Relaxed structures from a DFT study of the aqueous cleavage of the Si-Si bond of Si(SiH3)F2-SiH3 (a cluster model of silicon) by OH⁻; 3 further explicit waters

They can include metastable forms and fragments. Learned potentials proposed many of the starting structures.

The reactants' complex (2 F, 13 H, 4 O and 3 Si atoms, charge -1, singlet), relaxed in B3LYP-D4 in a continuum of water:
22
pbc="F F F"
F -1.214 2.754 1.116
Si 0.035 1.721 0.755
F 1.262 2.649 1.345
Si -0.279 -0.076 2.217
Si 0.142 1.766 -1.58
O -2.213 0.101 -0.328
O -1.039 -2.159 -1.284
O 1.457 -2.068 -0.743
O 2.029 0.211 0.188
H -1.573 0.063 2.943
H -0.261 -1.393 1.546
H 0.806 -0.058 3.238
H 1.37 2.498 -1.998
H 0.183 0.41 -2.173
H -1.025 2.496 -2.144
H -2.897 -0.151 0.31
H -1.372 -2.97 -0.875
H -1.824 -0.758 -0.643
H -0.022 -2.141 -1.075
H 1.973 -2.23 -1.545
H 2.645 0.08 0.923
H 1.818 -0.745 -0.194

The products' complex (2 F, 13 H, 4 O and 3 Si atoms, charge -1, singlet), relaxed in B3LYP-D4 in a continuum of water:
22
pbc="F F F"
F -1.691 0.82 0.935
Si -1.089 -0.759 0.431
F -0.491 -2.286 -0.073
Si -3.162 -1.641 1.103
Si 1.596 2.831 -0.166
O 0.205 -0.626 1.51
O 1.629 -0.543 -2.266
O 2.722 -0.966 0.306
O -0.846 -0.173 -1.139
H -3.307 -3.118 0.949
H -3.435 -1.334 2.538
H -4.28 -1.022 0.33
H 2.821 2.252 -0.767
H 0.434 2.567 -1.048
H 1.771 4.298 -0.016
H 1.875 -0.874 0.794
H 0.712 -0.439 -1.913
H 1.6 -1.349 -2.803
H 1.357 2.227 1.166
H 0.209 0.215 1.991
H -1.078 0.763 -1.233
H 2.45 -0.844 -0.63

An intermediate (2 F, 13 H, 4 O and 3 Si atoms, charge -1, singlet), relaxed in B3LYP-D4 in a continuum of water:
22
pbc="F F F"
F 0.964 1.41 -0.717
Si -0.588 0.5 -0.951
F -2.096 -0.359 -1.136
Si -0.924 1.834 -2.863
Si 0.564 -1.555 -1.038
O -1.131 1.074 0.558
O 2.376 0.996 1.627
O -1.502 -0.87 2.449
O 1.198 -1.271 2.773
H 0.165 1.61 -3.858
H -2.211 1.595 -3.579
H -0.883 3.287 -2.52
H 0.459 -2.136 -2.411
H 2.017 -1.487 -0.717
H -0.042 -2.562 -0.119
H -0.5 1.673 0.986
H 1.908 1.146 0.781
H 1.957 0.189 2.003
H -1.453 -0.173 1.748
H -1.941 -1.621 2.022
H 1.445 -2.082 2.303
H 0.218 -1.198 2.658

An intermediate (2 F, 13 H, 4 O and 3 Si atoms, charge -1, singlet), relaxed in B3LYP-D4 in a continuum of water:
22
pbc="F F F"
F 2.467 -0.745 3.109
Si 1.527 -0.38 1.845
F 0.273 0.384 2.545
Si 2.632 1.11 0.416
Si -0.275 1.103 -2.303
O -2.88 -1.746 0.628
O -0.516 -1.953 -0.797
O 1.046 -1.793 1.251
O -2.003 0.854 0.652
H 3.085 0.379 -0.79
H 1.72 2.215 0.042
H 3.81 1.659 1.137
H 1.104 0.973 -2.935
H -0.264 2.616 -2.118
H -1.09 1.068 -3.593
H -3.711 -1.799 0.132
H -0.488 -1.035 -1.183
H -1.406 -2 -0.371
H -1.366 0.91 1.383
H 0.447 -1.86 0.427
H -2.673 -0.78 0.686
H -1.439 0.819 -0.164
